Relaxed surfaces of HfZr3O8 (P-1)

Miller indices refer to the conventional cell with roughly a = 5.2 Å, b = 5.4 Å, c = 10.4 Å, alpha = 89.9°, beta = 89.9°, gamma = 80.2°. A slab's termination, or an adsorbate's site, needn't be the most stable one. Unless it was free, the lattice is the bulk crystal's, which may come from another functional.

A (104) slab (10 Hf, 80 O and 30 Zr atoms), relaxed in r2SCAN+rVV10:
120
Lattice="5.2829 0 0 2.0283 22.7424 0 0 0 26.0841" pbc="T T F"
O 2.455 4.345 7.377
O 6.059 15.724 7.384
O 3.751 10.238 7.548
O 2.17 21.62 7.538
Zr 2.941 6.077 8.225
Zr 6.611 17.431 8.236
Hf 1.306 0.178 8.403
O 1.722 7.725 8.383
O 4.287 7.668 8.381
Zr 4.955 11.541 8.358
O 2.68 19.016 8.383
O 5.379 19.063 8.382
O 0.195 1.893 8.463
O 3.84 13.265 8.461
O 2.767 1.69 8.587
O 6.419 13.082 8.593
Zr 1.609 3.369 8.912
Zr 5.252 14.74 8.935
Zr 6.671 20.555 9.045
Hf 2.995 9.192 9.084
O 1.192 10.451 9.25
O 4.831 21.797 9.239
O 1.57 5.427 9.528
O 2.665 16.827 9.643
O 5.293 16.805 9.598
O 4.222 5.488 9.674
Zr 5.638 7.092 9.873
Hf 4.032 18.448 9.882
O 3.873 11.061 10.024
O 2.255 22.433 10.025
Zr 4.166 1.58 10.145
Zr 2.535 12.933 10.147
O 2.871 3.246 10.641
O 5.496 3.209 10.632
O 3.878 14.553 10.642
O 6.518 14.593 10.663
O 4.304 8.605 10.755
O 2.705 19.949 10.757
O 1.689 8.551 10.893
O 5.351 19.894 10.893
Zr 5.695 10.199 11.24
Zr 4.086 21.553 11.234
O 2.374 0.835 11.273
O 6.025 12.212 11.309
Hf 4.095 4.72 11.578
Zr 2.459 16.091 11.572
O 5.562 6.169 11.819
O 3.939 17.546 11.818
O 4.847 1.301 12.112
O 3.231 12.673 12.122
Zr 1.421 2.415 12.221
O 2.964 6.307 12.225
Hf 5.066 13.788 12.232
O 6.62 17.675 12.24
Zr 3.078 8.357 12.596
Zr 6.743 19.728 12.588
O 1.787 10.143 12.948
O 4.423 10.06 12.928
O 2.8 21.441 12.921
O 5.467 21.53 12.928
O 2.699 3.914 13.136
O 5.346 3.997 13.156
O 6.33 15.269 13.156
O 3.715 15.358 13.163
Zr 1.408 5.7 13.488
Zr 5.055 17.071 13.496
O 5.178 19.124 13.844
Hf 4.703 0.269 13.852
O 1.523 7.75 13.859
Zr 3.065 11.642 13.863
O 1.255 1.383 13.963
O 4.923 12.756 13.972
O 4.207 7.888 14.266
O 2.576 19.253 14.267
Hf 5.674 9.337 14.506
Zr 4.056 20.709 14.512
O 3.744 1.845 14.775
Zr 4.074 3.858 14.844
O 2.112 13.222 14.812
Zr 2.429 15.246 14.85
O 2.798 5.506 15.191
O 6.447 16.906 15.191
O 5.466 5.452 15.329
O 3.809 16.85 15.327
O 1.616 10.811 15.444
O 2.637 22.247 15.442
O 5.279 22.207 15.421
O 4.273 10.848 15.453
Zr 1.952 1.124 15.937
Zr 5.603 12.477 15.939
O 0.614 2.996 16.06
O 4.26 14.367 16.059
Zr 4.132 6.965 16.211
Hf 2.483 18.351 16.202
O 5.547 8.569 16.41
O 3.85 19.972 16.441
O 6.505 19.994 16.486
O 2.916 8.63 16.556
O 3.295 3.606 16.835
O 1.684 15.002 16.845
Hf 1.491 4.865 17
Zr 5.126 16.245 17.039
Zr 6.545 22.059 17.149
Zr 2.878 10.688 17.172
O 3.351 0.974 17.491
O 1.719 12.367 17.497
O 0.647 0.792 17.623
O 4.292 12.164 17.621
Zr 4.814 2.516 17.726
O 2.765 6.332 17.701
O 5.483 6.389 17.703
Hf 3.18 13.879 17.681
O 6.419 17.736 17.702
O 3.834 17.783 17.701
Zr 5.186 19.368 17.849
Zr 1.545 7.98 17.859
O 0.735 3.819 18.536
O 4.345 15.179 18.546
O 2.031 9.712 18.707
O 5.739 21.075 18.701

A (100) slab (6 Hf, 48 O and 18 Zr atoms), relaxed in r2SCAN+rVV10:
72
Lattice="5.2829 0 0 0.0098 10.4406 0 0 0 29.4295" pbc="T T F"
O 1.136 3.572 7.542
O 3.778 4.27 7.544
O 1.138 8.754 7.559
O 3.795 9.479 7.558
Zr 4.822 2.975 8.58
Zr 2.182 4.864 8.569
Hf 4.829 8.191 8.62
Zr 2.188 10.065 8.55
O 0.893 1.253 9.345
O 3.522 1.38 9.348
O 0.877 6.477 9.342
O 3.535 6.601 9.331
O 3.374 3.882 10.02
O 0.744 3.95 10.022
O 3.381 9.103 10.022
O 0.728 9.172 10.019
Zr 4.742 0.274 10.788
Hf 2.1 2.358 10.779
Zr 4.749 5.484 10.792
Zr 2.105 7.581 10.792
O 2.951 0.846 11.813
O 0.324 1.793 11.812
O 2.948 6.048 11.807
O 0.302 7.016 11.823
O 2.158 3.43 12.557
O 4.8 4.418 12.574
O 2.143 8.65 12.571
O 4.796 9.63 12.569
Zr 0.353 2.848 13.592
Zr 2.99 4.991 13.59
Hf 0.351 8.073 13.592
Zr 2.995 10.219 13.585
O 4.337 1.365 14.449
O 1.691 6.495 14.438
O 4.343 6.589 14.435
O 1.707 1.274 14.453
O 4.214 3.872 14.994
O 1.583 3.966 14.991
O 4.22 9.096 14.98
O 1.567 9.187 14.976
Zr 0.28 0.242 15.845
Hf 2.923 2.388 15.838
Zr 0.285 5.47 15.84
Zr 2.921 7.613 15.837
O 3.761 0.832 16.86
O 1.131 1.812 16.858
O 3.758 6.043 16.855
O 1.116 7.031 16.872
O 2.972 3.445 17.606
O 0.326 4.414 17.622
O 2.951 8.668 17.618
O 0.323 9.615 17.616
Zr 1.169 2.881 18.637
Zr 3.809 4.977 18.637
Zr 3.815 10.187 18.641
Hf 1.175 8.103 18.651
O 2.546 1.289 19.411
O 5.176 1.358 19.408
O 2.53 6.511 19.407
O 5.183 6.579 19.41
O 5.022 3.86 20.098
O 2.397 3.985 20.087
O 5.035 9.081 20.081
O 2.381 9.208 20.085
Hf 3.728 2.27 20.809
Zr 3.735 7.486 20.85
Zr 1.087 0.396 20.879
Zr 1.092 5.597 20.86
O 4.762 0.982 21.872
O 2.136 1.707 21.871
O 4.779 6.191 21.886
O 2.139 6.89 21.887

A (110) slab (6 Hf, 48 O and 18 Zr atoms), relaxed in r2SCAN+rVV10:
72
Lattice="6.7448 0 0 -0.0015 10.4406 0 0 0 28.756" pbc="T T F"
O 1.758 8.033 7.818
O 5.431 6.506 8.462
O 5.151 9.086 8.627
Zr 3.521 7.703 8.718
Hf 0.077 7.922 8.849
O 3.224 5.758 9.364
O 3.41 0.582 9.526
Zr 5.312 5.38 10.222
Zr 5.251 0.193 10.279
O 0.535 6.527 10.288
O 0.459 1.141 10.365
O 2.85 8.344 10.405
O 0.156 4.034 10.544
O 0.178 9.101 10.516
Zr 1.972 5.089 10.842
Zr 2.089 10.34 10.791
O 3.915 4.332 11.285
O 5.056 1.931 11.403
O 5.062 6.987 11.394
O 4.243 9.901 11.815
Hf 0.254 2.409 12.027
Zr 0.327 7.679 12.182
O 2.244 1.376 12.279
O 2.248 6.541 12.292
O 1.795 3.85 12.579
Hf 3.747 8.081 12.589
O 1.789 9.119 12.649
Zr 3.762 2.805 12.723
O 5.729 3.451 13.329
O 0.049 0.818 13.385
O 0.076 5.987 13.355
O 5.742 8.519 13.411
Zr 2.009 0.232 14.198
Zr 2.007 5.425 14.173
O 3.967 6.5 14.185
O 3.967 1.299 14.268
O 3.534 9.174 14.488
O 3.534 3.973 14.571
Zr 5.494 5.048 14.583
Zr 5.492 10.241 14.558
O 1.759 1.955 15.345
O 0.68 4.486 15.401
O 1.772 7.023 15.427
O 0.707 9.656 15.371
Zr 3.739 7.669 16.033
O 5.712 1.354 16.107
Hf 3.754 2.392 16.167
O 5.706 6.623 16.177
O 5.253 3.933 16.464
O 5.257 9.097 16.477
Zr 0.429 2.795 16.574
Hf 0.503 8.064 16.729
O 3.258 0.573 16.941
O 2.439 3.486 17.362
O 2.445 8.542 17.353
O 3.586 6.141 17.471
Zr 5.529 5.385 17.914
Zr 5.412 0.134 17.965
O 0.578 1.372 18.24
O 0.6 6.44 18.212
O 4.651 2.129 18.351
O 0.298 9.332 18.391
O 0.221 3.946 18.468
Zr 2.189 5.094 18.534
Zr 2.25 10.28 18.477
O 4.091 9.891 19.23
O 4.277 4.715 19.392
Hf 0.679 2.551 19.907
Zr 3.98 2.77 20.038
O 2.35 1.387 20.129
O 2.07 3.967 20.294
O 5.742 2.44 20.938

A (110) slab (10 Hf, 80 O and 30 Zr atoms), relaxed in r2SCAN+rVV10:
120
Lattice="6.7448 0 0 -0.0015 10.4406 0 0 0 36.6727" pbc="T T F"
O 1.745 8.033 7.812
O 5.427 6.503 8.468
O 5.148 9.083 8.624
Zr 3.511 7.703 8.708
Hf 0.072 7.921 8.856
O 3.213 5.764 9.36
O 3.408 0.577 9.522
Zr 5.304 5.384 10.223
Zr 5.249 0.182 10.28
O 0.524 6.528 10.301
O 0.458 1.134 10.37
O 2.839 8.339 10.391
O 0.147 4.035 10.538
O 0.166 9.096 10.523
Zr 1.961 5.087 10.837
Zr 2.089 10.328 10.781
O 3.901 4.311 11.252
O 5.056 1.919 11.402
O 5.053 6.978 11.421
O 4.225 9.888 11.808
Hf 0.249 2.409 12.027
Zr 0.314 7.664 12.201
O 2.248 1.374 12.277
O 2.251 6.533 12.298
O 1.792 3.85 12.573
Hf 3.745 8.08 12.619
O 1.785 9.105 12.646
Zr 3.771 2.818 12.702
O 5.719 3.473 13.308
O 0.045 0.847 13.412
O 0.071 6.001 13.399
O 5.74 8.543 13.424
Zr 2.012 0.236 14.152
Zr 2.014 5.432 14.176
O 3.987 6.505 14.215
O 3.987 1.295 14.278
O 3.534 3.975 14.544
O 3.532 9.189 14.511
Zr 5.497 5.024 14.645
Zr 5.495 10.244 14.603
O 0.708 9.665 15.35
O 1.805 1.834 15.432
O 0.706 4.435 15.37
O 1.777 7.053 15.396
Hf 3.762 2.417 16.11
Zr 3.77 7.652 16.074
O 5.73 1.368 16.223
O 5.745 6.599 16.213
O 5.258 3.878 16.502
O 5.272 9.111 16.487
Zr 0.491 2.833 16.646
Hf 0.493 8.07 16.625
O 2.474 3.44 17.324
O 2.454 8.662 17.297
O 3.543 0.843 17.394
O 3.54 6.044 17.363
Zr 5.507 0.237 18.066
Zr 5.503 5.457 18.07
O 0.739 1.286 18.218
O 0.741 6.509 18.182
O 0.268 3.975 18.491
O 0.269 9.199 18.455
Zr 2.25 5.027 18.603
Zr 2.247 10.248 18.606
O 4.213 4.44 19.31
O 5.28 7.044 19.348
O 4.21 9.641 19.278
O 5.299 1.822 19.375
Hf 0.516 2.415 20.048
Zr 0.518 7.651 20.027
O 2.481 1.373 20.185
O 2.495 6.606 20.17
O 2.023 9.116 20.45
O 2.008 3.885 20.46
Zr 3.984 2.832 20.599
Hf 3.991 8.067 20.563
O 5.949 8.651 21.24
O 0.301 0.819 21.323
O 5.977 3.431 21.277
O 0.302 6.049 21.303
Zr 2.256 5.46 22.027
Zr 2.258 0.24 22.069
O 4.219 6.51 22.128
O 4.221 1.295 22.161
O 3.767 9.189 22.395
O 3.767 3.979 22.457
Zr 5.739 5.052 22.497
Zr 5.742 10.248 22.521
O 2.013 1.941 23.249
O 0.937 4.483 23.274
O 0.964 9.637 23.261
O 2.034 7.011 23.365
O 5.968 1.38 24.026
Zr 3.983 7.666 23.971
Hf 4.009 2.405 24.054
O 5.961 6.635 24.1
O 5.503 3.951 24.374
O 5.506 9.111 24.396
Zr 0.694 2.82 24.472
Hf 0.76 8.075 24.645
O 3.529 0.596 24.865
O 2.7 3.506 25.252
O 2.697 8.565 25.27
O 3.853 6.173 25.421
Zr 5.792 5.397 25.835
Zr 5.664 0.157 25.891
O 0.842 1.388 26.149
O 0.862 6.45 26.135
O 4.915 2.145 26.282
O 0.551 9.35 26.303
O 0.485 3.956 26.371
Zr 2.449 5.101 26.449
Zr 2.505 10.303 26.392
O 4.346 9.907 27.151
O 4.541 4.721 27.313
Hf 0.936 2.563 27.817
O 2.605 1.401 28.049
Zr 4.243 2.781 27.965
O 2.326 3.981 28.205
O 6.009 2.451 28.861

A (1-13) slab (10 Hf, 80 O and 30 Zr atoms), relaxed in r2SCAN+rVV10:
120
Lattice="7.9207 0 0 -3.6235 14.5334 0 0 0 28.1122" pbc="T T F"
O 3.903 2.785 7.644
O 2.781 5.449 8.059
O 0.665 13.396 8.076
Zr 3.656 0.688 8.36
O 5.848 5.507 8.426
Zr 5.475 3.5 8.738
O 1.812 1.614 8.76
O 3.329 8.355 8.753
O 0.002 8.559 8.799
Hf 2.264 3.651 8.868
O -1.125 11.384 9.043
Zr 4.021 6.534 9.107
O 5.253 1.384 9.269
O 0.534 4.641 9.329
Zr -0.337 6.564 9.442
O 2.17 11.318 9.596
Hf 1.81 9.217 9.716
Zr 0.36 12.411 9.823
O 4.003 4.124 9.9
O 7.602 0.085 10.019
O 5.812 7.587 10.021
Zr -1.532 9.673 9.975
O -0.533 14.333 10.106
O 6.583 3.099 10.377
O 1.347 7.232 10.463
Zr 3.71 12.554 10.611
O 4.752 10.735 10.682
Zr 1.446 0.784 10.813
O 1.909 3.012 10.895
O 0.175 10.128 10.95
Hf 6.07 1.119 11.15
O 1.928 13.582 11.146
O 3.821 6.302 11.185
O -0.801 5.81 11.313
Zr 0.139 3.937 11.499
O 2.729 9.112 11.528
O -2.607 13.367 11.661
O 4.567 2.316 11.984
Zr 3.599 4.139 11.99
O -0.099 1.781 12.121
O -1.909 8.996 12.127
Hf 5.599 6.908 12.168
O -0.084 12.335 12.311
Zr 2.144 7.235 12.385
O 1.754 5.136 12.451
O 3.228 11.823 12.471
Zr 4.2 9.978 12.631
O 2.494 0.679 12.685
O 5.075 5.016 13.001
Zr -0.279 10.231 13.019
O 0.683 8.371 13.168
Zr 1.683 12.94 13.248
O 5.78 0.507 13.277
O 3.98 7.826 13.354
Hf -1.678 13.308 13.45
O -0.273 3.914 13.591
O -2.117 11.214 13.57
Zr 3.945 1.492 13.843
O 2.986 3.337 13.805
O -1.365 6.773 13.975
O 1.193 11.034 14.137
Zr 7.428 1.782 14.27
O -3.158 14.47 14.307
O 1.945 6.593 14.543
O 0.101 13.893 14.521
Hf 1.506 4.5 14.662
O 5.592 2.767 14.836
O 3.769 9.982 14.758
Zr 6.066 4.867 14.864
O -0.855 9.436 14.944
Zr 0.107 7.576 15.094
O 2.673 12.791 15.111
O 0.958 2.595 15.427
Zr 3.549 7.829 15.481
O 4.521 5.985 15.641
Zr -2.316 10.572 15.727
O -1.926 12.671 15.661
O -0.088 5.473 15.801
Hf 2.15 10.899 15.944
O 3.55 1.493 15.991
O 1.736 8.811 15.985
O 6.805 0.958 16.128
Zr 4.15 13.668 16.122
O 2.435 4.44 16.451
O 5.02 8.695 16.584
Zr -0.311 13.87 16.614
O 0.629 11.998 16.8
O 3.928 11.505 16.927
Hf 5.302 2.155 16.963
O 5.821 4.225 16.967
O 1.542 0.262 17.217
O -0.347 7.679 17.163
Zr 2.005 2.49 17.299
O 2.997 7.072 17.43
Zr 4.038 5.254 17.501
O -1.519 10.575 17.65
O 4.789 0.175 17.735
O 0.361 3.475 18.006
O 3.77 3.189 18.093
Zr 1.36 8.135 18.137
O 1.937 10.221 18.091
O 3.746 13.683 18.212
Zr -0.532 5.396 18.289
Hf -1.982 8.59 18.396
O 5.579 6.49 18.517
Zr 0.165 11.243 18.67
O 6.119 1.889 18.843
O -0.706 13.166 18.783
Zr 3.728 11.273 19.005
O 0.953 6.423 19.069
Hf -2.437 14.156 19.244
O -0.174 9.249 19.313
O 1.64 1.66 19.352
O 4.42 9.452 19.359
Zr 2.274 14.308 19.374
O 1.901 12.3 19.686
Zr -0.205 2.586 19.752
O -0.838 4.412 20.036
O -2.954 12.358 20.053
O 7.469 0.489 20.468
